Relaxed structures from a DFT study of a neutral S atom on C's site in H-covered 4H-SiC(0001)

They can include metastable forms and reference structures, such as a clean host or a free molecule. Learned potentials proposed many of the starting structures, and made any amorphous part.

A slab (C59H24SSi60), relaxed in r2SCAN+rVV10 with the first 36 atoms held:
144
Lattice="10.6518 0 0 -5.3259 9.2247 0 0 0 25" pbc="T T F"
H 3.551 0 6
H 8.877 0 6
H 0.888 1.538 6
H 6.213 1.538 6
H -1.775 3.075 6
H 3.551 3.075 6
H 0.888 4.612 6
H 6.213 4.612 6
H -1.775 6.15 6
H 3.551 6.15 6
H -4.438 7.687 6
H 0.888 7.687 6
C 3.551 0 7.08
C 8.877 0 7.08
C 0.888 1.538 7.08
C 6.213 1.538 7.08
C -1.775 3.075 7.08
C 3.551 3.075 7.08
C 0.888 4.612 7.08
C 6.213 4.612 7.08
C -1.775 6.15 7.08
C 3.551 6.15 7.08
C -4.438 7.687 7.08
C 0.888 7.687 7.08
Si 1.775 0 7.707
Si 7.101 0 7.707
Si -0.888 1.538 7.707
Si 4.438 1.538 7.707
Si 1.775 3.075 7.707
Si 7.101 3.075 7.707
Si -0.888 4.612 7.707
Si 4.438 4.612 7.707
Si -3.551 6.15 7.707
Si 1.775 6.15 7.707
Si -0.888 7.687 7.707
Si 4.438 7.687 7.707
C 1.775 0 9.596
C 7.102 0 9.595
C -0.887 1.538 9.595
C 4.437 1.536 9.596
C 1.775 3.075 9.595
C 7.099 3.074 9.594
C -0.888 4.614 9.596
C 4.438 4.612 9.595
C -3.55 6.149 9.595
C 1.777 6.151 9.594
C -0.887 7.687 9.595
C 4.44 7.687 9.596
Si 8.877 -0.001 10.222
Si 0.888 1.537 10.222
Si 6.213 1.536 10.225
Si 3.551 3.075 10.223
Si 8.874 3.075 10.22
Si 0.889 4.615 10.22
Si 6.213 4.613 10.224
Si 3.552 6.15 10.225
Si -1.776 6.152 10.227
Si -4.436 7.686 10.226
Si 0.888 7.688 10.224
Si -1.775 9.222 10.226
C 8.876 -0.001 12.106
C 0.888 1.538 12.113
C 6.212 1.535 12.108
C 3.551 3.075 12.106
C 8.871 3.075 12.102
C 0.89 4.617 12.102
C 6.212 4.613 12.106
C 3.553 6.15 12.108
C -1.777 6.153 12.111
C -4.434 7.685 12.111
C 0.888 7.689 12.106
C -1.776 9.22 12.111
Si 2.675 1.535 12.734
Si 7.986 1.536 12.74
Si -0.008 3.089 12.719
Si 5.327 3.074 12.742
Si 2.666 4.614 12.741
Si 7.986 4.614 12.741
Si 0 6.153 12.741
Si 2.663 7.686 12.742
Si 5.322 9.213 12.734
Si 5.329 6.151 12.751
Si -2.663 7.687 12.765
Si -0.003 9.223 12.751
C 2.673 1.535 14.636
C 7.983 1.534 14.632
C -0.011 3.095 14.616
C 5.324 3.074 14.627
C 2.669 4.615 14.632
C 7.987 4.608 14.624
C 0.005 6.149 14.624
C 5.333 6.157 14.637
C 2.666 7.689 14.627
C -0.01 9.222 14.637
C 5.324 9.216 14.636
C -2.66 7.682 14.663
Si 0.882 1.548 15.077
Si 6.201 1.532 15.263
Si 3.558 3.083 15.263
Si 8.86 3.074 15.253
Si 0.897 4.626 15.254
Si 6.216 4.614 15.259
Si -1.764 6.131 15.278
Si 3.562 6.159 15.264
Si -4.426 7.68 15.321
Si 0.885 7.686 15.258
Si -1.775 9.211 15.321
Si 3.54 9.223 15.262
C 6.207 1.533 17.145
C 8.843 3.078 17.141
C 0.902 4.643 17.141
C 6.228 4.611 17.12
C -1.737 6.085 17.141
C 3.558 6.153 17.146
C 0.883 7.674 17.12
C 3.588 3.092 17.154
C 6.202 7.635 17.195
C -1.724 9.208 17.195
C 3.517 9.202 17.154
S 0.93 1.464 17.277
Si 4.441 1.523 17.783
Si 7.06 3.087 17.752
Si -0.873 4.587 17.766
Si 4.489 4.643 17.754
Si 1.785 6.192 17.753
Si 4.449 7.678 17.783
Si 1.724 9.196 17.754
Si 9.502 1.533 17.86
Si 1.911 3.3 17.861
Si -3.487 6.127 17.855
Si -0.898 7.621 17.854
Si -3.151 8.532 18.252
H 7.084 3.076 19.244
H 4.478 4.634 19.247
H 1.782 6.166 19.245
H 1.737 9.201 19.246
H 9.577 1.545 19.341
H 4.457 1.579 19.275
H 1.863 3.239 19.342
H -0.837 4.525 19.255
H 7.063 5.801 19.308
H -0.568 7.549 19.308
H 4.392 7.692 19.275
H 1.689 0.149 19.388

A slab (C59H24SSi60), relaxed in r2SCAN+rVV10 with the first 36 atoms held:
144
Lattice="10.6518 0 0 -5.3259 9.2247 0 0 0 25" pbc="T T F"
H 3.551 0 6
H 8.877 0 6
H 0.888 1.538 6
H 6.213 1.538 6
H -1.775 3.075 6
H 3.551 3.075 6
H 0.888 4.612 6
H 6.213 4.612 6
H -1.775 6.15 6
H 3.551 6.15 6
H -4.438 7.687 6
H 0.888 7.687 6
C 3.551 0 7.08
C 8.877 0 7.08
C 0.888 1.538 7.08
C 6.213 1.538 7.08
C -1.775 3.075 7.08
C 3.551 3.075 7.08
C 0.888 4.612 7.08
C 6.213 4.612 7.08
C -1.775 6.15 7.08
C 3.551 6.15 7.08
C -4.438 7.687 7.08
C 0.888 7.687 7.08
Si 1.775 0 7.707
Si 7.101 0 7.707
Si -0.888 1.538 7.707
Si 4.438 1.538 7.707
Si 1.775 3.075 7.707
Si 7.101 3.075 7.707
Si -0.888 4.612 7.707
Si 4.438 4.612 7.707
Si -3.551 6.15 7.707
Si 1.775 6.15 7.707
Si -0.888 7.687 7.707
Si 4.438 7.687 7.707
C 1.775 0 9.595
C 7.101 0 9.595
C -0.888 1.537 9.596
C 4.439 1.537 9.596
C 1.775 3.075 9.595
C 7.101 3.075 9.595
C -0.888 4.611 9.596
C 4.439 4.614 9.594
C 1.775 6.149 9.595
C -3.551 6.15 9.595
C -0.887 7.686 9.594
C 4.437 7.689 9.596
Si 8.874 0.001 10.226
Si 0.887 1.538 10.222
Si 6.216 1.538 10.228
Si 3.552 3.077 10.22
Si 8.874 3.074 10.226
Si 0.887 4.613 10.223
Si 6.214 4.613 10.224
Si -1.776 6.149 10.225
Si 3.55 6.151 10.225
Si -4.439 7.687 10.223
Si 0.888 7.687 10.224
Si -1.774 9.223 10.22
C 8.873 0.003 12.111
C 0.888 1.537 12.112
C 6.217 1.537 12.111
C 3.553 3.079 12.102
C 8.873 3.072 12.111
C 0.887 4.613 12.106
C 6.215 4.613 12.106
C -1.777 6.148 12.108
C 3.549 6.152 12.108
C -4.439 7.687 12.106
C 0.889 7.686 12.106
C -1.773 9.22 12.102
Si 2.678 1.537 12.72
Si -0.009 3.084 12.735
Si 5.329 3.076 12.741
Si 2.663 4.616 12.742
Si 5.325 6.149 12.742
Si -0.001 6.151 12.742
Si -2.663 7.684 12.742
Si 0.003 9.223 12.741
Si 5.317 9.216 12.735
Si 7.989 1.537 12.765
Si 7.988 4.609 12.751
Si 2.663 7.691 12.751
C 2.685 1.537 14.616
C -0.007 3.082 14.637
C 5.323 3.078 14.624
C 2.662 4.619 14.632
C 7.991 4.603 14.637
C 0 6.147 14.627
C 5.325 6.152 14.627
C -2.664 7.681 14.632
C 2.665 7.697 14.637
C -0.003 9.221 14.624
C 5.319 9.218 14.637
C 7.983 1.537 14.663
Si 0.899 1.537 15.078
Si 8.864 0.006 15.322
Si 6.191 1.538 15.279
Si 3.558 3.09 15.255
Si 8.864 3.069 15.321
Si 0.891 4.622 15.263
Si 6.214 4.61 15.259
Si -1.773 6.136 15.264
Si 3.552 6.164 15.264
Si 0.888 7.69 15.259
Si 6.216 7.677 15.264
Si -1.768 9.21 15.254
C 6.138 1.538 17.141
C 3.57 3.103 17.142
C 6.204 4.601 17.12
C -1.776 6.142 17.145
C 3.55 6.158 17.146
C 0.879 7.699 17.12
C -1.756 9.197 17.142
C 8.837 3.11 17.194
C 0.884 4.653 17.154
C 6.211 7.646 17.154
C 3.511 9.189 17.195
S 0.805 1.537 17.277
Si 4.409 1.538 17.764
Si -0.901 4.607 17.783
Si 4.47 4.643 17.753
Si 7.102 6.091 17.754
Si 1.776 6.209 17.754
Si -0.856 7.657 17.753
Si 4.425 7.692 17.783
Si 7.05 0.044 17.856
Si 7.05 3.031 17.855
Si 1.903 3.305 17.861
Si -3.423 8.994 17.862
Si 8.964 1.537 18.253
H 4.448 4.627 19.245
H 7.1 6.105 19.247
H 1.774 6.194 19.247
H -0.878 7.672 19.245
H 4.338 1.537 19.254
H 1.875 3.234 19.343
H 6.821 3.284 19.308
H -0.861 4.65 19.275
H 4.466 7.65 19.275
H 1.494 9.015 19.308
H -3.453 9.066 19.343
H -0.712 1.538 19.386

A slab (C59H24SSi60), relaxed in r2SCAN+rVV10 with the first 36 atoms held:
144
Lattice="10.6518 0 0 -5.3259 9.2247 0 0 0 25" pbc="T T F"
H 3.551 0 6
H 8.877 0 6
H 0.888 1.538 6
H 6.213 1.538 6
H -1.775 3.075 6
H 3.551 3.075 6
H 0.888 4.612 6
H 6.213 4.612 6
H -1.775 6.15 6
H 3.551 6.15 6
H -4.438 7.687 6
H 0.888 7.687 6
C 3.551 0 7.08
C 8.877 0 7.08
C 0.888 1.538 7.08
C 6.213 1.538 7.08
C -1.775 3.075 7.08
C 3.551 3.075 7.08
C 0.888 4.612 7.08
C 6.213 4.612 7.08
C -1.775 6.15 7.08
C 3.551 6.15 7.08
C -4.438 7.687 7.08
C 0.888 7.687 7.08
Si 1.775 0 7.707
Si 7.101 0 7.707
Si -0.888 1.538 7.707
Si 4.438 1.538 7.707
Si 1.775 3.075 7.707
Si 7.101 3.075 7.707
Si -0.888 4.612 7.707
Si 4.438 4.612 7.707
Si -3.551 6.15 7.707
Si 1.775 6.15 7.707
Si -0.888 7.687 7.707
Si 4.438 7.687 7.707
C 7.1 -0.001 9.6
C 4.448 1.538 9.59
C 9.758 1.536 9.593
C 1.771 3.084 9.59
C 7.1 3.075 9.601
C -0.887 4.611 9.6
C 4.441 4.617 9.594
C 1.776 6.149 9.601
C -3.55 6.15 9.6
C -0.886 7.681 9.593
C 4.438 7.688 9.6
C -3.555 9.216 9.592
Si 3.55 0.004 10.206
Si 0.891 1.539 10.206
Si 6.214 1.536 10.224
Si -1.776 3.077 10.228
Si 3.548 3.071 10.206
Si 0.886 4.613 10.224
Si 6.217 4.614 10.228
Si -1.777 6.146 10.227
Si 3.55 6.154 10.228
Si 0.89 7.688 10.228
Si 6.212 7.685 10.223
Si 3.548 9.221 10.227
C 8.872 0 12.118
C 0.844 1.536 12.099
C 6.21 1.538 12.122
C 3.572 3.111 12.099
C 8.872 3.074 12.118
C 0.89 4.609 12.122
C 6.216 4.616 12.118
C -1.773 6.146 12.118
C 3.552 6.154 12.118
C -4.436 7.69 12.121
C 0.889 7.683 12.118
C -1.755 9.187 12.099
Si 2.662 1.536 12.359
Si 10.64 0 12.748
Si -0.013 3.075 12.746
Si 5.335 3.088 12.749
Si 2.67 4.627 12.749
Si 7.988 4.611 12.742
Si -2.657 7.677 12.748
Si 2.662 7.686 12.742
Si 0.006 9.214 12.745
Si 7.99 1.539 12.753
Si 5.324 6.147 12.751
Si 0.001 6.152 12.753
S 2.668 1.546 14.646
C -2.662 4.614 14.647
C 2.664 7.69 14.647
C 7.981 1.539 14.65
C -0.024 3.098 14.652
C 5.361 3.087 14.653
C 2.656 4.649 14.653
C 0.005 6.144 14.65
C 5.331 6.159 14.65
C -2.669 7.655 14.652
C 0.032 9.216 14.652
C 5.301 9.203 14.652
Si 8.849 0 15.288
Si 6.221 1.54 15.291
Si 8.848 3.078 15.289
Si 0.886 4.62 15.291
Si 6.23 4.637 15.29
Si -1.762 6.126 15.288
Si 3.563 6.177 15.29
Si 0.904 7.664 15.289
Si 6.211 7.684 15.29
Si 0.602 1.537 15.394
Si 3.702 3.338 15.402
Si -1.633 8.978 15.394
C 8.868 -0.001 17.176
C 0.869 1.54 17.222
C 6.213 1.539 17.176
C 3.562 3.095 17.229
C 8.868 3.079 17.177
C 0.889 4.613 17.176
C 6.223 4.623 17.178
C -1.771 6.142 17.176
C 3.555 6.163 17.178
C -4.437 7.689 17.175
C 0.896 7.682 17.177
C -1.764 9.21 17.222
Si 4.449 1.537 17.815
Si 9.726 1.54 17.813
Si 1.77 3.084 17.815
Si 7.099 3.085 17.797
Si -0.892 4.605 17.8
Si 4.46 4.651 17.815
Si -3.542 6.15 17.801
Si 1.786 6.153 17.797
Si -0.867 7.655 17.813
Si 4.434 7.695 17.801
Si -3.554 9.219 17.809
Si 1.772 9.217 17.8
H 7.085 0.002 19.291
H 4.456 1.531 19.304
H 9.699 1.534 19.305
H 1.76 3.087 19.304
H 7.084 3.069 19.288
H -0.878 4.599 19.291
H 4.471 4.67 19.307
H 1.779 6.132 19.288
H -3.547 6.168 19.291
H -0.858 7.629 19.305
H 4.452 7.7 19.292
H -3.559 9.21 19.299

A slab (C59H24SSi60, net moment 1 μB), relaxed in r2SCAN+rVV10 with the first 36 atoms held:
144
Lattice="10.6518 0 0 -5.3259 9.2247 0 0 0 25" pbc="T T F"
H 3.551 0 6
H 8.877 0 6
H 0.888 1.538 6
H 6.213 1.538 6
H -1.775 3.075 6
H 3.551 3.075 6
H 0.888 4.612 6
H 6.213 4.612 6
H -1.775 6.15 6
H 3.551 6.15 6
H -4.438 7.687 6
H 0.888 7.687 6
C 3.551 0 7.08
C 8.877 0 7.08
C 0.888 1.538 7.08
C 6.213 1.538 7.08
C -1.775 3.075 7.08
C 3.551 3.075 7.08
C 0.888 4.612 7.08
C 6.213 4.612 7.08
C -1.775 6.15 7.08
C 3.551 6.15 7.08
C -4.438 7.687 7.08
C 0.888 7.687 7.08
Si 1.775 0 7.707
Si 7.101 0 7.707
Si -0.888 1.538 7.707
Si 4.438 1.538 7.707
Si 1.775 3.075 7.707
Si 7.101 3.075 7.707
Si -0.888 4.612 7.707
Si 4.438 4.612 7.707
Si -3.551 6.15 7.707
Si 1.775 6.15 7.707
Si -0.888 7.687 7.707
Si 4.438 7.687 7.707
C 4.455 1.537 9.586
C 9.762 1.538 9.593
C 1.767 3.089 9.586
C 7.102 3.076 9.602
C -0.889 4.613 9.601
C 4.439 4.614 9.593
C -3.55 6.148 9.601
C 1.776 6.151 9.602
C -0.887 7.686 9.593
C 4.437 7.687 9.601
C -3.559 9.21 9.586
C 1.776 9.224 9.601
Si 3.542 0.015 10.213
Si 8.878 0.001 10.226
Si 0.905 1.537 10.213
Si 6.216 1.537 10.222
Si -1.774 3.074 10.227
Si 3.542 3.06 10.213
Si 0.886 4.615 10.222
Si 6.211 4.612 10.227
Si 3.551 6.148 10.227
Si -1.775 6.152 10.226
Si 0.886 7.688 10.227
Si 6.212 7.685 10.222
C 8.87 -0.001 12.12
C 0.829 1.537 12.107
C 6.209 1.537 12.122
C 3.58 3.126 12.106
C 8.87 3.076 12.121
C 0.89 4.608 12.122
C 6.217 4.618 12.121
C -1.773 6.144 12.12
C 3.553 6.156 12.121
C -4.436 7.692 12.122
C 0.891 7.682 12.121
C -1.746 9.174 12.107
Si 2.663 1.537 12.268
Si 7.986 1.537 12.754
Si -0.013 3.077 12.753
Si 5.334 3.085 12.752
Si -2.663 4.612 12.751
Si 2.667 4.624 12.752
Si 0.001 6.147 12.754
Si 5.328 6.153 12.755
Si -2.658 7.675 12.752
Si 2.663 7.687 12.751
Si 0.008 9.215 12.753
Si 5.313 9.223 12.752
S 2.666 1.542 14.63
C 7.981 1.538 14.653
C -0.025 3.097 14.659
C 5.36 3.087 14.656
C -2.662 4.613 14.654
C 2.656 4.648 14.656
C 0.004 6.143 14.653
C 5.331 6.158 14.654
C -2.669 7.653 14.656
C 2.664 7.689 14.654
C 0.032 9.214 14.659
C 5.3 9.202 14.657
Si 8.85 -0.001 15.293
Si 6.221 1.539 15.295
Si 8.848 3.076 15.295
Si 0.886 4.62 15.295
Si 6.229 4.635 15.296
Si -1.763 6.126 15.294
Si 3.562 6.174 15.296
Si 0.903 7.663 15.295
Si 6.211 7.683 15.294
Si 0.617 1.536 15.396
Si 3.692 3.321 15.398
Si -1.64 8.987 15.397
C 0.868 1.538 17.226
C 6.213 1.538 17.179
C 3.561 3.093 17.229
C 8.867 3.077 17.181
C 0.888 4.612 17.179
C 6.221 4.622 17.182
C -1.772 6.14 17.181
C 3.555 6.161 17.182
C -4.438 7.688 17.179
C 0.895 7.68 17.181
C -1.765 9.208 17.227
C 3.541 9.223 17.181
Si 4.447 1.536 17.818
Si 9.726 1.538 17.818
Si 1.769 3.082 17.818
Si 7.098 3.084 17.802
Si -0.893 4.604 17.805
Si 4.458 4.647 17.817
Si -3.543 6.149 17.805
Si 1.785 6.151 17.802
Si -0.868 7.654 17.818
Si 4.433 7.693 17.805
Si -3.555 9.218 17.814
Si 1.77 9.216 17.805
H 7.083 0.001 19.295
H 4.456 1.532 19.307
H 9.698 1.532 19.309
H 1.761 3.087 19.307
H 7.082 3.067 19.293
H -0.877 4.597 19.295
H 4.467 4.663 19.31
H 1.778 6.129 19.293
H -3.549 6.166 19.296
H -0.859 7.627 19.309
H 4.451 7.697 19.296
H -3.562 9.206 19.303

A slab (C59H24SSi60), relaxed in r2SCAN+rVV10 with the first 36 atoms held:
144
Lattice="10.6518 0 0 -5.3259 9.2247 0 0 0 25" pbc="T T F"
H 3.551 0 6
H 8.877 0 6
H 0.888 1.538 6
H 6.213 1.538 6
H -1.775 3.075 6
H 3.551 3.075 6
H 0.888 4.612 6
H 6.213 4.612 6
H -1.775 6.15 6
H 3.551 6.15 6
H -4.438 7.687 6
H 0.888 7.687 6
C 3.551 0 7.08
C 8.877 0 7.08
C 0.888 1.538 7.08
C 6.213 1.538 7.08
C -1.775 3.075 7.08
C 3.551 3.075 7.08
C 0.888 4.612 7.08
C 6.213 4.612 7.08
C -1.775 6.15 7.08
C 3.551 6.15 7.08
C -4.438 7.687 7.08
C 0.888 7.687 7.08
Si 1.775 0 7.707
Si 7.101 0 7.707
Si -0.888 1.538 7.707
Si 4.438 1.538 7.707
Si 1.775 3.075 7.707
Si 7.101 3.075 7.707
Si -0.888 4.612 7.707
Si 4.438 4.612 7.707
Si -3.551 6.15 7.707
Si 1.775 6.15 7.707
Si -0.888 7.687 7.707
Si 4.438 7.687 7.707
C 7.099 0 9.598
C 4.436 1.537 9.593
C 9.755 1.537 9.591
C 1.775 3.076 9.594
C 7.099 3.075 9.598
C -0.887 4.61 9.597
C 4.443 4.62 9.595
C -3.548 6.148 9.596
C 1.778 6.151 9.596
C -0.883 7.679 9.595
C 4.439 7.689 9.597
C -3.551 9.223 9.594
Si 8.874 -0.001 10.234
Si 0.872 1.538 10.205
Si 6.212 1.537 10.227
Si 3.556 3.088 10.203
Si 8.874 3.076 10.234
Si 0.888 4.617 10.227
Si 6.218 4.613 10.233
Si -1.774 6.144 10.233
Si 3.551 6.156 10.233
Si 0.892 7.686 10.233
Si 6.214 7.683 10.227
Si -1.77 9.212 10.203
C 8.877 0.004 12.114
C 0.872 1.538 12.089
C 6.205 1.537 12.11
C 3.558 3.091 12.094
C 8.877 3.071 12.114
C 0.891 4.616 12.109
C 6.217 4.612 12.118
C -1.772 6.144 12.118
C 3.554 6.156 12.119
C -4.434 7.684 12.109
C 0.891 7.687 12.118
C -1.768 9.208 12.094
Si 2.662 1.537 12.532
Si 7.981 1.538 12.76
Si -0.002 3.085 12.76
Si 5.335 3.078 12.752
Si -2.658 4.603 12.775
Si 2.661 4.627 12.752
Si 0.004 6.149 12.76
Si 5.33 6.151 12.76
Si -2.665 7.673 12.752
Si 2.668 7.697 12.775
Si 0.009 9.221 12.752
Si 5.325 9.215 12.76
C 7.936 1.538 14.627
C -0.011 3.131 14.621
C 5.348 3.094 14.648
C 2.669 4.65 14.649
C 0.008 6.147 14.649
C 5.334 6.153 14.65
C -2.657 7.649 14.649
C 0.022 9.206 14.648
C 5.316 9.169 14.622
S 2.59 1.537 14.696
C 7.996 4.59 14.661
C 2.671 7.711 14.661
Si 8.887 0.076 15.343
Si 6.21 1.538 15.288
Si 8.886 3.001 15.342
Si 0.885 4.611 15.286
Si 6.244 4.632 15.288
Si -1.764 6.103 15.288
Si 3.562 6.197 15.288
Si 0.918 7.668 15.288
Si 6.211 7.689 15.286
Si 3.67 3.288 15.373
Si -1.656 9.012 15.373
Si 0.254 1.538 15.546
C 6.206 1.537 17.17
C 3.56 3.096 17.203
C 8.835 3.109 17.231
C 0.882 4.608 17.169
C 6.204 4.624 17.17
C -1.777 6.147 17.171
C 3.549 6.153 17.171
C 0.879 7.676 17.17
C 6.208 7.691 17.169
C -1.766 9.203 17.203
C 3.509 9.191 17.232
C 0.892 1.537 17.302
Si 4.442 1.537 17.796
Si 9.706 1.538 17.793
Si 1.772 3.088 17.826
Si 7.075 3.089 17.817
Si -0.898 4.614 17.814
Si 4.449 4.645 17.814
Si 1.775 6.147 17.788
Si -3.551 6.152 17.788
Si -0.876 7.655 17.814
Si 4.428 7.685 17.814
Si -3.553 9.211 17.826
Si 1.75 9.21 17.818
H 6.993 0.006 19.306
H 4.415 1.537 19.285
H 9.634 1.538 19.3
H 6.993 3.068 19.305
H 1.82 3.169 19.313
H -0.843 4.657 19.303
H 4.454 4.652 19.303
H 1.779 6.148 19.278
H -3.547 6.151 19.279
H -0.871 7.648 19.303
H 4.482 7.642 19.303
H -3.505 9.13 19.313

A slab (C59H24SSi60), relaxed in r2SCAN+rVV10 with the first 36 atoms held:
144
Lattice="10.6518 0 0 -5.3259 9.2247 0 0 0 25" pbc="T T F"
H 3.551 0 6
H 8.877 0 6
H 0.888 1.538 6
H 6.213 1.538 6
H -1.775 3.075 6
H 3.551 3.075 6
H 0.888 4.612 6
H 6.213 4.612 6
H -1.775 6.15 6
H 3.551 6.15 6
H -4.438 7.687 6
H 0.888 7.687 6
C 3.551 0 7.08
C 8.877 0 7.08
C 0.888 1.538 7.08
C 6.213 1.538 7.08
C -1.775 3.075 7.08
C 3.551 3.075 7.08
C 0.888 4.612 7.08
C 6.213 4.612 7.08
C -1.775 6.15 7.08
C 3.551 6.15 7.08
C -4.438 7.687 7.08
C 0.888 7.687 7.08
Si 1.775 0 7.707
Si 7.101 0 7.707
Si -0.888 1.538 7.707
Si 4.438 1.538 7.707
Si 1.775 3.075 7.707
Si 7.101 3.075 7.707
Si -0.888 4.612 7.707
Si 4.438 4.612 7.707
Si -3.551 6.15 7.707
Si 1.775 6.15 7.707
Si -0.888 7.687 7.707
Si 4.438 7.687 7.707
C 4.44 1.537 9.605
C 9.748 1.537 9.591
C 1.783 3.088 9.589
C 7.097 3.079 9.596
C -0.889 4.614 9.606
C 4.442 4.613 9.598
C 7.099 6.148 9.598
C 1.774 6.153 9.598
C -0.882 7.686 9.596
C 4.438 7.686 9.605
C -3.543 9.211 9.591
C 1.774 9.222 9.598
Si 0.888 1.537 9.986
Si 6.228 1.538 10.241
Si 3.561 3.084 10.236
Si 8.86 3.08 10.237
Si 0.891 4.626 10.237
Si 6.214 4.613 10.236
Si 3.544 6.138 10.242
Si -1.782 6.163 10.241
Si 0.888 7.687 10.236
Si 6.215 7.673 10.237
Si -1.763 9.213 10.236
Si 3.538 9.218 10.237
C 6.224 1.538 12.123
C 3.581 3.108 12.116
C 8.831 3.086 12.115
C 6.215 4.614 12.126
C 0.9 4.655 12.117
C 3.55 6.148 12.128
C -1.78 6.158 12.124
C 0.889 7.69 12.126
C 6.218 7.652 12.124
C -1.743 9.19 12.114
C 3.519 9.211 12.123
S 0.901 1.558 12.158
Si 7.984 1.537 12.75
Si 5.346 0.007 12.77
Si 5.348 3.069 12.772
Si -2.668 4.633 12.77
Si 2.666 4.618 12.75
Si 5.315 6.126 12.768
Si -0.015 6.167 12.772
Si -2.66 7.682 12.75
Si 2.649 7.666 12.768
Si 3.03 1.534 12.878
Si -0.183 3.385 12.876
Si 5.178 8.969 12.862
C 2.689 1.538 14.694
C 7.992 1.539 14.655
C -0.012 3.098 14.693
C 5.333 3.081 14.669
C 2.662 4.611 14.656
C 7.982 4.617 14.667
C 5.327 6.145 14.665
C 0.002 6.158 14.668
C -2.663 7.691 14.655
C 2.659 7.686 14.665
C 0.008 9.22 14.667
C 5.316 9.207 14.69
Si 0.89 1.54 15.285
Si 6.215 1.538 15.29
Si 3.565 3.092 15.312
Si 8.856 3.081 15.31
Si 0.896 4.633 15.312
Si 6.214 4.614 15.304
Si 3.551 6.15 15.289
Si -1.775 6.151 15.29
Si 0.89 7.688 15.304
Si 6.223 7.669 15.308
Si -1.759 9.21 15.311
Si 3.53 9.223 15.308
C 8.872 0.001 17.189
C 0.888 1.537 17.17
C 6.215 1.538 17.18
C 3.553 3.081 17.193
C 8.871 3.075 17.192
C 0.892 4.617 17.193
C 6.213 4.614 17.195
C -1.775 6.151 17.18
C 3.551 6.151 17.178
C -4.434 7.684 17.189
C 0.889 7.687 17.195
C -1.772 9.22 17.192
Si 1.776 0.001 17.8
Si 7.098 0.003 17.81
Si -0.887 1.538 17.8
Si 4.442 1.538 17.802
Si 1.775 3.074 17.801
Si 7.096 3.074 17.811
Si -0.889 4.615 17.802
Si 4.439 4.619 17.811
Si -3.546 6.148 17.81
Si 1.782 6.153 17.811
Si -0.886 7.682 17.811
Si 4.438 7.686 17.799
H 1.767 0.014 19.291
H 7.097 0.013 19.301
H -0.871 1.538 19.291
H 4.446 1.537 19.293
H 1.765 3.056 19.292
H 7.093 3.065 19.302
H -0.891 4.618 19.293
H 4.431 4.629 19.302
H -3.537 6.153 19.301
H 1.794 6.151 19.302
H -0.891 7.675 19.302
H 4.437 7.684 19.29
